Relaxed structures: P63/mmc Ti2AlN(0001) on I-42d AgGaS2(103)

8 cells of Ti2AlN(0001) on 1 of AgGaS2(103), with [11-20] along [010]; the film is strained by −2.7% and −3.6% in the plane and +1.9% along its normal. The learned potential PET-MAD placed the film on the substrate, for up to three pairs of terminations. DFT then relaxed up to 6 Å on each side of the interface, with the rest of the substrate held and the rest of the film rigid, and the same atoms of each slab alone.

The interface (16 Ag, 16 Al, 16 Ga, 16 N, 32 S and 32 Ti atoms), relaxed in r2SCAN+rVV10:
128
Lattice="5.7346 0 0 -2.8673 10.0291 0 0 0 50.4" pbc="T T F"
S -1.931 7.725 7.307
S 4.299 3.574 7.76
Ag -0.136 9.101 7.96
Ag -0.536 5.861 8.252
Ga -0.428 2.175 9.014
S 4.551 0.061 9.125
Ga 2.922 8.092 9.301
Ag 3.073 4.343 9.844
S 1.432 6.39 9.812
S 1.231 2.534 10.479
Ag 2.741 0.529 10.915
S -1.472 8.451 11.143
Ga 0.03 6.783 11.572
S -1.25 4.914 11.937
Ga -0.002 3.056 12.345
S 4.301 1.329 12.807
Ag 2.867 9.28 13.064
S 1.216 7.387 13.432
Ag 2.867 5.495 13.801
S 1.434 3.416 14.058
Ga 2.867 1.71 14.538
S -1.216 9.846 14.907
Ga 0 7.954 15.275
S -1.434 6.248 15.755
Ag 0 4.169 16.012
S 4.084 2.277 16.381
Ag 0 0.384 16.75
S 1.434 8.334 17.006
Ga 2.867 6.628 17.487
S 1.651 4.736 17.855
Ga 2.867 2.843 18.224
S 1.434 1.137 18.704
Ag 0 9.088 18.961
S -1.651 7.195 19.329
Ag 0 5.303 19.698
S 4.301 3.224 19.955
Ga 0 1.518 20.435
S 1.651 9.654 20.804
Ga 2.867 7.762 21.172
S 1.434 6.056 21.653
Ag 2.867 3.977 21.909
S 1.216 2.084 22.278
Ag 2.867 0.192 22.647
S -1.434 8.142 22.904
Ga 0 6.436 23.384
S -1.216 4.544 23.752
Ga 0 2.651 24.121
S 4.301 0.945 24.601
Ag 2.867 8.896 24.858
S 1.176 7.081 25.284
Ag 2.708 5.05 25.383
S 1.362 3.064 25.881
Ga 2.838 1.437 26.296
S -1.284 9.563 26.836
Ga -0.195 7.596 27.018
S -1.712 6 27.368
S 4.492 2.285 27.605
Ag -2.556 9.269 29.146
Ag -1.106 4.238 29.282
Ga 3.522 6.719 29.454
Ga 4.497 1.387 29.59
S 0.334 7.685 29.634
S 1.823 1.393 29.82
S 1.673 4.69 29.753
Ti 0.273 5.602 31.476
Ti 1.75 8.122 31.517
Ti 0.291 0.591 31.604
Ti 3.143 0.592 31.644
Ti 1.708 3.108 31.563
Ti -1.155 8.07 31.558
Ti 3.146 5.527 31.652
Ti 4.587 3.09 31.763
N 0.291 2.246 32.833
N 3.14 2.24 32.833
N -1.138 4.764 32.844
N 1.695 4.762 32.817
N 0.292 7.271 32.767
N 3.149 7.252 32.789
N -1.148 9.743 32.782
N 1.723 9.751 32.783
Ti 1.716 1.404 34.008
Ti 4.587 1.388 34.029
Ti 0.293 3.918 34.023
Ti 3.139 3.908 34.038
Ti -1.14 6.426 33.965
Ti 1.706 6.425 33.963
Ti 0.29 8.931 33.972
Ti 3.149 8.929 33.966
Al 0.284 0.564 36.263
Al 3.152 0.564 36.263
Al 1.718 3.072 36.263
Al 4.585 3.072 36.263
Al 0.284 5.579 36.263
Al 3.152 5.579 36.263
Al -1.149 8.086 36.263
Al 1.718 8.086 36.263
Ti 1.717 1.403 38.498
Ti 4.585 1.403 38.498
Ti 0.284 3.91 38.498
Ti 3.151 3.91 38.498
Ti -1.15 6.417 38.498
Ti 1.717 6.417 38.498
Ti 0.284 8.925 38.498
Ti 3.151 8.925 38.498
N 0.284 2.242 39.694
N 3.151 2.242 39.694
N -1.15 4.749 39.694
N 1.717 4.749 39.694
N 0.284 7.256 39.694
N 3.151 7.256 39.694
N -1.15 9.764 39.694
N 1.717 9.764 39.694
Ti 0.285 0.571 40.89
Ti 3.152 0.571 40.89
Ti 1.719 3.078 40.89
Ti 4.586 3.078 40.89
Ti 0.285 5.585 40.89
Ti 3.152 5.585 40.89
Ti -1.149 8.093 40.89
Ti 1.718 8.093 40.89
Al 1.718 1.409 43.141
Al 4.585 1.409 43.141
Al 0.285 3.916 43.141
Al 3.152 3.916 43.141
Al -1.149 6.423 43.141
Al 1.718 6.423 43.141
Al 0.285 8.931 43.141
Al 3.152 8.931 43.141

The strained slab of P63/mmc Ti2AlN(0001) alone (16 Al, 16 N and 32 Ti atoms), relaxed in r2SCAN+rVV10:
64
Lattice="5.7346 0 0 -2.8673 10.0291 0 0 0 25.6" pbc="T T F"
Ti 0.302 0.596 7.042
Ti 3.169 0.596 7.042
Ti 1.736 3.103 7.042
Ti 4.603 3.103 7.042
Ti 0.302 5.611 7.042
Ti 3.169 5.611 7.042
Ti -1.132 8.118 7.042
Ti 1.735 8.118 7.042
N 0.301 2.266 8.213
N 3.169 2.266 8.213
N -1.132 4.773 8.213
N 1.735 4.773 8.213
N 0.301 7.28 8.213
N 3.169 7.28 8.213
N -1.132 9.788 8.213
N 1.735 9.788 8.213
Ti 1.734 1.429 9.409
Ti 4.601 1.429 9.41
Ti 0.3 3.937 9.409
Ti 3.167 3.937 9.409
Ti -1.134 6.444 9.409
Ti 1.734 6.444 9.409
Ti 0.3 8.951 9.41
Ti 3.167 8.951 9.409
Al 0.301 0.59 11.68
Al 3.168 0.59 11.68
Al 1.735 3.097 11.68
Al 4.602 3.097 11.68
Al 0.301 5.605 11.68
Al 3.168 5.605 11.68
Al -1.133 8.112 11.68
Al 1.735 8.112 11.68
Ti 1.734 1.428 13.916
Ti 4.601 1.428 13.916
Ti 0.3 3.936 13.916
Ti 3.168 3.936 13.916
Ti -1.133 6.443 13.916
Ti 1.734 6.443 13.916
Ti 0.3 8.95 13.916
Ti 3.168 8.95 13.916
N 0.3 2.268 15.111
N 3.168 2.268 15.111
N -1.133 4.775 15.111
N 1.734 4.775 15.111
N 0.3 7.282 15.111
N 3.168 7.282 15.111
N -1.133 9.789 15.111
N 1.734 9.789 15.111
Ti 0.301 0.597 16.307
Ti 3.169 0.597 16.307
Ti 1.735 3.104 16.307
Ti 4.602 3.104 16.307
Ti 0.301 5.611 16.307
Ti 3.169 5.611 16.307
Ti -1.132 8.118 16.307
Ti 1.735 8.118 16.307
Al 1.735 1.434 18.558
Al 4.602 1.434 18.558
Al 0.301 3.942 18.558
Al 3.168 3.942 18.558
Al -1.133 6.449 18.558
Al 1.735 6.449 18.558
Al 0.301 8.956 18.558
Al 3.168 8.956 18.558

The interface (16 Ag, 16 Al, 16 Ga, 16 N, 32 S and 32 Ti atoms), relaxed in r2SCAN+rVV10:
128
Lattice="5.7346 0 0 -2.8673 10.0291 0 0 0 50.4" pbc="T T F"
S 1.3 8.575 7.04
S 1.661 5.073 8.084
Ga 2.36 7.239 8.271
Ag 0.331 9.498 9.082
S 1.489 1.527 9.157
Ga 2.561 3.453 9.283
S -1.69 7.66 9.719
Ag 0.069 5.848 9.948
S 4.456 3.687 10.414
Ga 0.022 1.808 10.856
S 1.602 10.019 11.242
Ga 2.886 8.153 11.603
S 1.425 6.441 12.059
Ag 2.858 4.349 12.298
S 1.218 2.457 12.716
Ag 2.867 0.576 13.082
S -1.434 8.527 13.339
Ga 0 6.82 13.819
S -1.216 4.928 14.188
Ga 0 3.035 14.556
S 4.301 1.329 15.036
Ag 2.867 9.28 15.293
S 1.216 7.387 15.662
Ag 2.867 5.495 16.031
S 1.434 3.416 16.288
Ga 2.867 1.71 16.768
S -1.216 9.846 17.136
Ga 0 7.954 17.505
S -1.434 6.248 17.985
Ag 0 4.169 18.242
S 4.084 2.277 18.61
Ag 0 0.384 18.979
S 1.434 8.334 19.236
Ga 2.867 6.628 19.716
S 1.651 4.736 20.085
Ga 2.867 2.843 20.453
S 1.434 1.137 20.934
Ag 0 9.088 21.191
S -1.651 7.195 21.559
Ag 0 5.303 21.928
S 4.301 3.224 22.184
Ga 0 1.518 22.665
S 1.651 9.654 23.033
Ga 2.867 7.762 23.402
S 1.434 6.056 23.882
Ag 2.867 3.977 24.139
S 1.216 2.084 24.508
Ag 2.867 0.192 24.876
S -1.434 8.142 25.133
Ga 0.036 6.423 25.657
S -1.295 4.607 26.019
Ga -0.063 2.707 26.268
S 4.264 1.01 26.866
Ag 2.718 8.957 26.885
S 1.365 6.932 27.44
S 1.509 3.246 27.729
Ag 3.372 5.462 28.181
Ga 2.934 1.711 28.696
Ag 4.792 0.029 29.528
Ag 0.468 4.347 29.704
Ga 1.236 7.5 29.721
S 1.539 0.349 30.02
S -1.168 6.909 29.985
S 3.406 3.482 30.195
Ti 3.26 1.258 31.772
Ti -1.034 8.72 31.796
Ti 0.381 1.244 31.908
Ti 0.375 6.217 31.904
Ti 3.24 6.255 31.851
Ti 1.812 8.715 31.938
Ti -0.99 3.748 32.037
Ti 1.828 3.768 32.005
N -2.466 9.591 33.044
N 0.388 9.589 33.028
N 1.839 2.065 33.076
N 4.684 2.067 33.105
N 3.274 4.585 33.146
N -1.057 7.071 33.092
N 1.815 7.077 33.115
N 0.406 4.598 33.193
Ti 1.84 0.387 34.243
Ti 4.69 0.394 34.264
Ti 0.406 2.884 34.323
Ti 3.263 2.885 34.302
Ti -1.041 5.43 34.328
Ti 1.837 5.429 34.322
Ti 0.376 7.929 34.279
Ti 3.265 7.934 34.28
Al 0.397 1.24 36.559
Al 3.264 1.24 36.559
Al -1.037 3.748 36.559
Al 1.831 3.748 36.559
Al 0.397 6.255 36.559
Al 3.264 6.255 36.559
Al -1.037 8.762 36.559
Al 1.831 8.762 36.559
Ti 1.83 0.402 38.795
Ti 4.697 0.402 38.795
Ti 0.396 2.909 38.795
Ti 3.264 2.909 38.795
Ti -1.037 5.417 38.795
Ti 1.83 5.417 38.795
Ti 0.396 7.924 38.795
Ti 3.264 7.924 38.795
N 1.83 2.07 39.991
N 4.697 2.07 39.991
N 0.396 4.578 39.991
N 3.264 4.578 39.991
N -1.037 7.085 39.991
N 1.83 7.085 39.991
N -2.471 9.592 39.991
N 0.396 9.592 39.991
Ti 0.397 1.234 41.187
Ti 3.265 1.234 41.187
Ti -1.036 3.741 41.187
Ti 1.831 3.741 41.187
Ti 0.398 6.249 41.187
Ti 3.265 6.249 41.187
Ti -1.036 8.756 41.187
Ti 1.831 8.756 41.187
Al 1.831 0.396 43.438
Al 4.698 0.396 43.438
Al 0.397 2.903 43.438
Al 3.264 2.903 43.438
Al -1.037 5.411 43.438
Al 1.831 5.411 43.438
Al 0.397 7.918 43.438
Al 3.264 7.918 43.438
